Relaxed structures from a DFT study of these cases:
- the reaction Ni(hfac)* + Hhfac(g) → Ni(hfac)2* + H* (on O) at a top Ni atom (originally bonded to 5 O) on bare NiO(100)
- the reaction Ni(hfac)2* + 2 H* (on O) → Ni vacancy holding 2 H + Ni(hfac)2(g) at a top Ni atom (originally bonded to 5 O) on bare NiO(100)
- the reaction Ni* + 2 Hhfac(g) → Ni vacancy holding 2 H + Ni(hfac)2(g) at a top Ni atom (originally bonded to 5 O) on bare NiO(100)
- the etch reaction NiO(s) + 2 Hhfac(g) → Ni(hfac)2(g) + H2O(g) of bulk NiO (Fm-3m)
- a top Ni atom (originally bonded to 5 O) carrying 1 hfac (the surface has 1 H on its O atoms) on bare NiO(100)
- a top Ni atom (originally bonded to 5 O) carrying 2 hfac (the surface has 2 H on its O atoms) on bare NiO(100)

They can include metastable forms and reference structures, such as a clean host or a free molecule. Learned potentials proposed many of the starting structures, and made any amorphous part.

A slab (C10F12H4Ni80O84), relaxed in r2SCAN+rVV10 with the first 64 atoms held:
190
Lattice="11.7531 0 0 2.9383 11.7208 0 0 0 27.5" pbc="T T F"
O 0 0.001 6
O 2.938 0.001 6
O 5.876 0.001 6
O 8.815 0.001 6
Ni 1.469 1.471 6.013
Ni 4.407 1.471 6.012
Ni 7.346 1.471 6.012
Ni 10.284 1.471 6.012
O 2.938 2.932 6
O 5.876 2.932 6
O 8.815 2.932 6
O 11.753 2.932 6
Ni 1.469 4.401 6.013
Ni 4.407 4.401 6.013
Ni 7.346 4.401 6.013
Ni 10.284 4.401 6.013
O 2.938 5.862 6
O 5.876 5.862 6
O 8.815 5.862 6
O 11.753 5.862 6
Ni 4.407 7.331 6.013
Ni 7.346 7.331 6.013
Ni 10.284 7.331 6.013
Ni 13.222 7.331 6.013
O 2.938 8.792 6
O 5.877 8.792 6
O 8.815 8.792 6
O 11.753 8.792 6
Ni 4.407 10.261 6.013
Ni 7.346 10.261 6.013
Ni 10.284 10.261 6.013
Ni 13.222 10.261 6.013
Ni 2.938 2.915 8.049
Ni 5.877 2.915 8.049
Ni 8.815 2.915 8.049
Ni 11.753 2.915 8.049
Ni 2.938 5.845 8.049
Ni 5.877 5.845 8.049
Ni 8.815 5.845 8.049
Ni 11.753 5.845 8.049
Ni 2.938 8.775 8.049
Ni 5.877 8.775 8.049
Ni 8.815 8.775 8.049
Ni 11.753 8.775 8.049
Ni 2.938 11.705 8.049
Ni 5.876 11.705 8.049
Ni 8.815 11.705 8.049
Ni 11.753 11.705 8.049
O 1.469 1.448 8.062
O 4.407 1.448 8.061
O 7.346 1.448 8.061
O 10.284 1.448 8.062
O 1.469 4.378 8.062
O 4.407 4.378 8.062
O 7.346 4.378 8.062
O 10.284 4.378 8.062
O 4.407 7.308 8.062
O 7.346 7.308 8.062
O 10.284 7.308 8.062
O 13.222 7.308 8.062
O 4.407 10.238 8.062
O 7.346 10.238 8.062
O 10.284 10.238 8.062
O 13.222 10.238 8.062
Ni 1.474 1.441 10.127
Ni 4.405 1.44 10.132
Ni 7.344 1.44 10.125
Ni 10.284 1.441 10.123
O 2.941 2.909 10.134
O 5.872 2.906 10.129
O 8.813 2.908 10.128
O 11.756 2.911 10.126
Ni 1.473 4.375 10.131
Ni 4.413 4.376 10.136
Ni 7.344 4.374 10.138
Ni 10.286 4.375 10.127
O 2.931 5.824 10.125
O 5.89 5.827 10.145
O 8.816 5.839 10.133
O 11.758 5.839 10.131
Ni 4.409 7.301 10.12
Ni 7.341 7.298 10.138
Ni 10.282 7.302 10.128
Ni 13.227 7.308 10.132
O 2.931 8.773 10.132
O 5.886 8.775 10.138
O 8.805 8.766 10.138
O 11.748 8.765 10.126
Ni 4.404 10.226 10.133
Ni 7.34 10.229 10.144
Ni 10.28 10.231 10.127
Ni 13.226 10.229 10.13
O 2.945 11.701 10.126
O 5.878 11.693 10.135
O 8.81 11.694 10.134
O 11.751 11.697 10.123
O 4.416 7.283 12.109
O 1.474 1.438 12.193
O 4.402 1.43 12.205
O 7.348 1.428 12.188
O 10.286 1.438 12.185
Ni 2.945 2.904 12.209
Ni 5.886 2.892 12.2
Ni 8.821 2.898 12.199
Ni 11.761 2.9 12.193
O 1.495 4.386 12.215
O 4.423 4.374 12.229
O 7.343 4.371 12.219
O 10.296 4.368 12.194
Ni 8.819 5.822 12.207
Ni 11.767 5.836 12.209
Ni 2.974 5.863 12.194
O 7.328 7.286 12.233
O 10.282 7.298 12.192
O 13.226 7.3 12.207
Ni 5.829 8.714 12.216
Ni 8.805 8.759 12.217
Ni 11.749 8.769 12.196
O 4.408 10.224 12.205
O 7.317 10.199 12.245
O 10.272 10.231 12.194
O 13.213 10.24 12.184
Ni 2.932 11.693 12.196
Ni 5.874 11.681 12.221
Ni 8.805 11.685 12.21
Ni 11.749 11.691 12.2
Ni 5.856 5.848 12.261
Ni 2.958 8.739 12.257
O 11.743 0.007 14.249
Ni 1.471 1.423 14.244
Ni 7.355 1.406 14.241
Ni 10.285 1.418 14.236
O 5.899 2.827 14.222
O 8.856 2.864 14.241
O 11.765 2.882 14.231
Ni 1.427 4.307 14.245
Ni 10.32 4.341 14.243
O 8.873 5.812 14.243
O 2.986 5.854 14.248
Ni 10.302 7.276 14.237
O 11.702 8.755 14.234
Ni 10.279 10.211 14.244
Ni 13.181 10.245 14.243
Ni 4.313 10.253 14.235
Ni 4.405 1.416 14.257
O 2.925 2.913 14.258
Ni 4.466 4.272 14.272
Ni 7.418 4.278 14.287
O 11.798 5.817 14.26
Ni 7.409 7.247 14.262
Ni 13.188 7.368 14.254
O 8.814 8.742 14.261
O 5.898 8.843 14.311
O 2.822 8.869 14.276
Ni 7.384 10.267 14.305
O 5.864 11.689 14.275
O 8.82 11.676 14.262
O 11.736 11.687 14.256
O 6.001 5.709 14.367
H 3.62 6.554 14.475
H 5.428 8.354 15.002
Ni 5.86 5.803 16.327
O 4.692 4.2 16.498
O 7.042 7.421 16.463
F 10.663 4.057 16.643
O 7.47 4.643 16.603
O 4.327 6.98 16.709
F 12.91 7.669 16.685
F 3.746 1.815 16.904
F 7.933 9.822 16.912
F 1.731 2.628 17.001
C 3.545 4.189 17.04
C 8.173 7.451 17.039
F 9.959 9.041 17.035
C 8.556 5.046 17.103
C 3.219 6.6 17.163
F 9.081 2.731 17.323
C 3.002 2.798 17.412
C 2.77 5.29 17.375
C 8.955 6.357 17.381
C 8.689 8.846 17.427
C 9.575 3.95 17.456
C 2.226 7.717 17.528
F 2.761 8.922 17.45
H 1.797 5.136 17.822
H 9.909 6.521 17.863
F 10.026 4.096 18.712
F 3.006 2.661 18.75
F 13.49 7.543 18.767
F 8.662 8.979 18.765

A slab (C10F12H4Ni80O84), relaxed in r2SCAN+rVV10 with the first 64 atoms held:
190
Lattice="11.7531 0 0 2.9383 11.7208 0 0 0 27.5" pbc="T T F"
O 0 0.001 6
O 2.938 0.001 6
O 5.876 0.001 6
O 8.815 0.001 6
Ni 1.469 1.471 6.013
Ni 4.407 1.471 6.012
Ni 7.346 1.471 6.012
Ni 10.284 1.471 6.012
O 2.938 2.932 6
O 5.876 2.932 6
O 8.815 2.932 6
O 11.753 2.932 6
Ni 1.469 4.401 6.013
Ni 4.407 4.401 6.013
Ni 7.346 4.401 6.013
Ni 10.284 4.401 6.013
O 2.938 5.862 6
O 5.876 5.862 6
O 8.815 5.862 6
O 11.753 5.862 6
Ni 4.407 7.331 6.013
Ni 7.346 7.331 6.013
Ni 10.284 7.331 6.013
Ni 13.222 7.331 6.013
O 2.938 8.792 6
O 5.877 8.792 6
O 8.815 8.792 6
O 11.753 8.792 6
Ni 4.407 10.261 6.013
Ni 7.346 10.261 6.013
Ni 10.284 10.261 6.013
Ni 13.222 10.261 6.013
Ni 2.938 2.915 8.049
Ni 5.877 2.915 8.049
Ni 8.815 2.915 8.049
Ni 11.753 2.915 8.049
Ni 2.938 5.845 8.049
Ni 5.877 5.845 8.049
Ni 8.815 5.845 8.049
Ni 11.753 5.845 8.049
Ni 2.938 8.775 8.049
Ni 5.877 8.775 8.049
Ni 8.815 8.775 8.049
Ni 11.753 8.775 8.049
Ni 2.938 11.705 8.049
Ni 5.876 11.705 8.049
Ni 8.815 11.705 8.049
Ni 11.753 11.705 8.049
O 1.469 1.448 8.062
O 4.407 1.448 8.061
O 7.346 1.448 8.061
O 10.284 1.448 8.062
O 1.469 4.378 8.062
O 4.407 4.378 8.062
O 7.346 4.378 8.062
O 10.284 4.378 8.062
O 4.407 7.308 8.062
O 7.346 7.308 8.062
O 10.284 7.308 8.062
O 13.222 7.308 8.062
O 4.407 10.238 8.062
O 7.346 10.238 8.062
O 10.284 10.238 8.062
O 13.222 10.238 8.062
Ni 1.47 1.442 10.127
Ni 4.404 1.442 10.126
Ni 7.345 1.443 10.123
Ni 10.285 1.443 10.126
O 2.94 2.912 10.135
O 5.872 2.909 10.131
O 8.817 2.909 10.129
O 11.757 2.911 10.133
Ni 1.473 4.377 10.143
Ni 4.409 4.377 10.141
Ni 7.344 4.374 10.138
Ni 10.288 4.374 10.13
O 2.929 5.825 10.142
O 5.886 5.825 10.146
O 8.816 5.836 10.131
O 11.758 5.838 10.136
Ni 4.407 7.298 10.121
Ni 7.343 7.294 10.135
Ni 10.285 7.301 10.13
Ni 13.228 7.304 10.137
O 2.931 8.77 10.134
O 5.888 8.774 10.122
O 8.81 8.763 10.132
O 11.753 8.765 10.129
Ni 4.401 10.226 10.128
Ni 7.343 10.229 10.131
Ni 10.283 10.229 10.125
Ni 13.225 10.228 10.132
O 2.939 11.7 10.126
O 5.873 11.695 10.127
O 8.812 11.695 10.126
O 11.751 11.699 10.124
O 4.413 7.283 12.112
O 1.466 1.436 12.193
O 4.403 1.427 12.192
O 7.347 1.434 12.183
O 10.286 1.439 12.191
Ni 2.936 2.898 12.21
Ni 5.88 2.896 12.203
Ni 8.819 2.899 12.201
Ni 11.758 2.902 12.209
O 1.495 4.388 12.237
O 4.407 4.378 12.239
O 7.34 4.369 12.216
O 10.296 4.365 12.201
Ni 8.819 5.824 12.206
Ni 11.764 5.832 12.223
Ni 2.979 5.872 12.231
O 7.338 7.28 12.226
O 10.287 7.3 12.194
O 13.231 7.293 12.22
Ni 5.847 8.721 12.18
Ni 8.806 8.755 12.209
Ni 11.751 8.766 12.202
O 4.401 10.222 12.197
O 7.325 10.205 12.218
O 10.275 10.227 12.189
O 13.214 10.233 12.19
Ni 2.93 11.69 12.199
Ni 5.868 11.677 12.202
Ni 8.812 11.688 12.191
Ni 11.75 11.691 12.197
Ni 5.853 5.849 12.262
Ni 2.961 8.736 12.26
Ni 1.463 1.402 14.24
Ni 4.393 1.387 14.237
Ni 7.35 1.402 14.23
Ni 10.278 1.415 14.244
O 5.882 2.826 14.234
O 8.836 2.863 14.245
O 8.862 5.823 14.236
Ni 10.286 7.281 14.246
O 5.827 8.705 14.226
Ni 4.329 10.231 14.233
Ni 10.279 10.211 14.235
O 5.863 11.633 14.244
O 8.827 11.68 14.234
O 11.735 11.685 14.247
O 2.927 2.843 14.251
O 11.74 2.878 14.264
Ni 1.408 4.287 14.287
Ni 4.423 4.251 14.271
Ni 7.412 4.303 14.282
Ni 10.289 4.35 14.254
O 2.848 5.717 14.348
O 5.982 5.709 14.344
O 11.758 5.831 14.274
Ni 7.407 7.249 14.278
Ni 13.183 7.363 14.253
O 8.791 8.763 14.255
O 11.707 8.757 14.252
O 2.83 8.862 14.287
Ni 13.187 10.245 14.25
Ni 7.39 10.267 14.257
O 14.686 11.717 14.254
H 5.142 8.044 14.422
H 3.245 6.174 15.111
Ni 5.801 5.793 16.292
O 4.563 4.251 16.503
O 7.365 4.551 16.536
O 4.18 6.899 16.519
O 6.967 7.359 16.583
F 7.732 10.456 16.593
F 3.636 1.192 16.728
F 13.526 7.857 16.828
F 8.74 1.537 16.991
C 4.147 8.068 16.985
C 4.866 3.183 17.112
C 7.291 3.426 17.107
F 9.675 3.496 17.079
C 6.558 8.448 17.086
F 2.567 9.871 17.065
C 5.247 8.869 17.302
C 6.135 2.723 17.446
F 2.517 2.929 17.391
C 2.753 8.583 17.381
C 3.677 2.297 17.512
C 8.634 2.781 17.496
F 8.861 8.852 17.522
C 7.67 9.428 17.489
H 5.079 9.838 17.752
H 6.229 1.786 17.978
F 2.618 8.476 18.717
F 7.43 9.987 18.682
F 3.797 1.868 18.778
F 8.715 2.673 18.835
